Relaxed structures: P42/mnm MgF2(101) on P-31m PbSb2O6(11-20)

2 cells of MgF2(101) on 1 of PbSb2O6(11-20), with [10-1] along [0001]; the film is strained by +0.3% and −2.6% in the plane and +0.9% along its normal. The learned potential PET-MAD placed the film on the substrate, for up to three pairs of terminations. DFT then relaxed up to 6 Å on each side of the interface, with the rest of the substrate held and the rest of the film rigid, and the same atoms of each slab alone.

The interface (64 F, 32 Mg, 42 O, 7 Pb and 14 Sb atoms), relaxed in r2SCAN+rVV10:
159
Lattice="5.35 0 0 0 9.2028 0 0 0 51.84" pbc="T T F"
O 1.785 1.717 6.553
O 1.784 7.479 6.554
O 1.298 4.598 7.102
Pb 0.466 9.198 7.384
Sb 2.427 3.071 7.67
Sb 2.428 6.126 7.67
O 3.711 4.598 7.88
O 3.759 1.905 8.648
O 3.759 7.292 8.647
O 1.495 2.875 9.395
O 1.492 6.325 9.393
O 1.617 9.201 9.552
Sb 2.703 1.546 10.286
Pb 5.281 4.601 10.261
Sb 2.702 7.654 10.284
O 3.78 9.201 10.922
O 3.801 2.847 11.327
O 3.798 6.353 11.326
O 1.569 1.746 11.943
O 1.569 7.457 11.943
O 1.569 4.601 12.31
Pb 0 0 12.951
Sb 2.675 3.068 12.951
Sb 2.675 6.135 12.951
O 3.781 4.601 13.591
O 3.781 1.746 13.959
O 3.781 7.457 13.959
O 1.569 2.856 14.599
O 1.569 6.347 14.599
O 1.569 0 14.966
Sb 2.675 1.534 15.607
Pb 0 4.601 15.607
Sb 2.675 7.669 15.607
O 3.781 0 16.248
O 3.781 2.856 16.615
O 3.781 6.347 16.615
O 1.569 1.746 17.256
O 1.569 7.457 17.256
O 1.569 4.601 17.623
Pb 0 0 18.264
Sb 2.675 3.068 18.264
Sb 2.675 6.135 18.264
O 3.781 4.601 18.905
O 3.752 1.7 19.226
O 3.766 7.48 19.257
O 1.595 2.861 19.948
O 1.597 6.336 19.926
O 1.542 0.006 20.346
Sb 2.705 1.521 20.91
Sb 2.683 7.678 20.919
Pb 0.038 4.599 20.983
O 3.799 9.193 21.544
O 3.956 2.731 21.839
O 3.877 6.472 21.957
O 1.568 7.348 22.551
O 1.757 1.717 22.68
O 1.703 4.405 22.838
Sb 2.672 5.97 23.446
Pb 0.07 0.172 23.515
Sb 3.02 2.986 23.58
O 4.042 4.615 23.85
O 4.029 1.752 24.612
F 1.893 3.239 25.22
O 2.397 6.438 25.229
F 1.961 9.124 25.643
F 4.777 8.636 25.759
F 5.022 4.546 26.168
Mg 3.49 0.814 26.44
Mg 0.994 7.738 26.611
Mg 3.55 5.596 26.69
Mg 0.744 3.144 26.767
F 2.018 1.854 27.443
F 4.649 2.08 27.44
F 4.767 6.798 27.493
F 2.024 6.442 27.637
F 3.342 4.436 28.333
F 0.727 8.73 28.345
F 3.369 9.061 28.286
F 0.737 4.017 28.525
Mg 1.885 0.836 29.167
Mg 4.503 3.092 29.202
Mg 4.57 7.772 29.189
Mg 1.885 5.421 29.276
F 0.312 1.732 29.999
F 2.982 2.198 30.022
F 0.35 6.384 30.037
F 3.056 6.79 30.035
F 4.463 4.048 30.961
F 1.805 4.52 31.022
F 4.46 8.671 30.966
F 1.795 9.108 30.957
Mg 0.246 0.829 31.778
Mg 2.921 3.13 31.778
Mg 0.246 5.431 31.778
Mg 2.921 7.731 31.778
F 4.036 1.734 32.56
F 1.358 2.224 32.561
F 4.036 6.336 32.56
F 1.358 6.825 32.561
F 2.86 4.036 33.545
F 0.183 4.526 33.547
F 2.86 8.638 33.545
F 0.183 9.128 33.547
Mg 3.973 0.829 34.328
Mg 1.298 3.13 34.327
Mg 3.973 5.431 34.328
Mg 1.298 7.731 34.327
F 2.413 1.734 35.109
F 5.085 2.224 35.111
F 2.413 6.336 35.109
F 5.085 6.825 35.111
F 1.237 4.036 36.094
F 3.91 4.526 36.096
F 1.237 8.638 36.094
F 3.91 9.128 36.096
Mg 2.35 0.829 36.877
Mg 5.025 3.13 36.877
Mg 2.35 5.431 36.877
Mg 5.025 7.731 36.877
F 0.79 1.734 37.658
F 3.462 2.224 37.66
F 0.79 6.336 37.658
F 3.462 6.825 37.66
F 4.964 4.036 38.643
F 2.287 4.526 38.645
F 4.964 8.638 38.643
F 2.287 9.128 38.645
Mg 0.727 0.829 39.426
Mg 3.402 3.13 39.426
Mg 0.727 5.431 39.426
Mg 3.402 7.731 39.426
F 4.517 1.734 40.208
F 1.839 2.224 40.209
F 4.517 6.336 40.208
F 1.839 6.825 40.209
F 3.358 4.017 41.211
F 0.68 4.54 41.211
F 3.358 8.618 41.211
F 0.68 9.141 41.211
Mg 4.455 0.811 41.986
Mg 1.78 3.147 41.988
Mg 4.455 5.412 41.986
Mg 1.78 7.749 41.988
F 2.867 1.705 42.703
F 0.191 2.252 42.702
F 2.867 6.307 42.703
F 0.191 6.854 42.702
F 1.711 4.003 43.837
F 4.386 4.558 43.837
F 1.711 8.604 43.837
F 4.386 9.159 43.837
Mg 2.766 0.954 44.507
Mg 0.09 3.003 44.504
Mg 2.766 5.555 44.507
Mg 0.09 7.605 44.504
F 1.229 1.696 45.299
F 3.904 2.264 45.3
F 1.229 6.297 45.299
F 3.904 6.865 45.3

The strained slab of P42/mnm MgF2(101) alone (64 F and 32 Mg atoms), relaxed in r2SCAN+rVV10:
96
Lattice="5.35 0 0 0 9.2028 0 0 0 33.6" pbc="T T F"
F 2.464 3.948 7.112
F 5.14 4.533 7.112
F 2.465 8.549 7.111
F 5.139 9.133 7.111
Mg 3.593 0.666 7.889
Mg 0.917 3.212 7.889
Mg 3.592 5.268 7.889
Mg 0.918 7.813 7.888
F 1.965 1.655 8.56
F 4.638 2.224 8.559
F 1.962 6.254 8.559
F 4.64 6.824 8.56
F 0.82 3.955 9.697
F 3.495 4.523 9.696
F 0.82 8.556 9.696
F 3.495 9.126 9.697
Mg 1.895 0.808 10.406
Mg 4.57 3.07 10.407
Mg 1.895 5.41 10.406
Mg 4.57 7.671 10.406
F 0.306 1.66 11.179
F 2.98 2.219 11.179
F 0.306 6.261 11.179
F 2.98 6.82 11.179
F 4.531 3.96 12.201
F 1.854 4.519 12.201
F 4.53 8.562 12.201
F 1.855 9.121 12.201
Mg 0.266 0.789 12.973
Mg 2.941 3.09 12.973
Mg 0.266 5.391 12.973
Mg 2.941 7.691 12.973
F 4.056 1.694 13.755
F 1.378 2.184 13.757
F 4.056 6.295 13.755
F 1.378 6.785 13.757
F 2.88 3.996 14.74
F 0.203 4.486 14.742
F 2.88 8.598 14.74
F 0.203 9.088 14.742
Mg 3.993 0.789 15.523
Mg 1.318 3.09 15.523
Mg 3.993 5.391 15.523
Mg 1.318 7.691 15.523
F 2.433 1.694 16.304
F 5.105 2.184 16.306
F 2.433 6.295 16.304
F 5.105 6.785 16.306
F 1.256 3.996 17.289
F 3.93 4.486 17.291
F 1.256 8.598 17.289
F 3.93 9.088 17.291
Mg 2.37 0.789 18.072
Mg 5.045 3.09 18.072
Mg 2.37 5.391 18.072
Mg 5.045 7.691 18.072
F 0.81 1.694 18.854
F 3.482 2.184 18.855
F 0.81 6.295 18.854
F 3.482 6.785 18.855
F 4.983 3.996 19.839
F 2.307 4.486 19.841
F 4.983 8.598 19.839
F 2.307 9.088 19.841
Mg 0.747 0.789 20.622
Mg 3.422 3.09 20.621
Mg 0.747 5.391 20.622
Mg 3.422 7.691 20.621
F 4.537 1.694 21.403
F 1.859 2.184 21.405
F 4.537 6.295 21.403
F 1.859 6.785 21.405
F 3.378 3.977 22.407
F 0.7 4.5 22.406
F 3.378 8.578 22.407
F 0.7 9.101 22.406
Mg 4.475 0.771 23.182
Mg 1.8 3.107 23.183
Mg 4.475 5.372 23.182
Mg 1.8 7.709 23.183
F 2.887 1.665 23.898
F 0.21 2.212 23.898
F 2.887 6.267 23.898
F 0.21 6.814 23.898
F 1.731 3.963 25.032
F 4.406 4.518 25.032
F 1.731 8.564 25.032
F 4.406 9.119 25.032
Mg 2.786 0.913 25.702
Mg 0.109 2.963 25.7
Mg 2.786 5.515 25.702
Mg 0.109 7.565 25.7
F 1.248 1.655 26.494
F 3.923 2.224 26.495
F 1.248 6.257 26.494
F 3.923 6.825 26.495
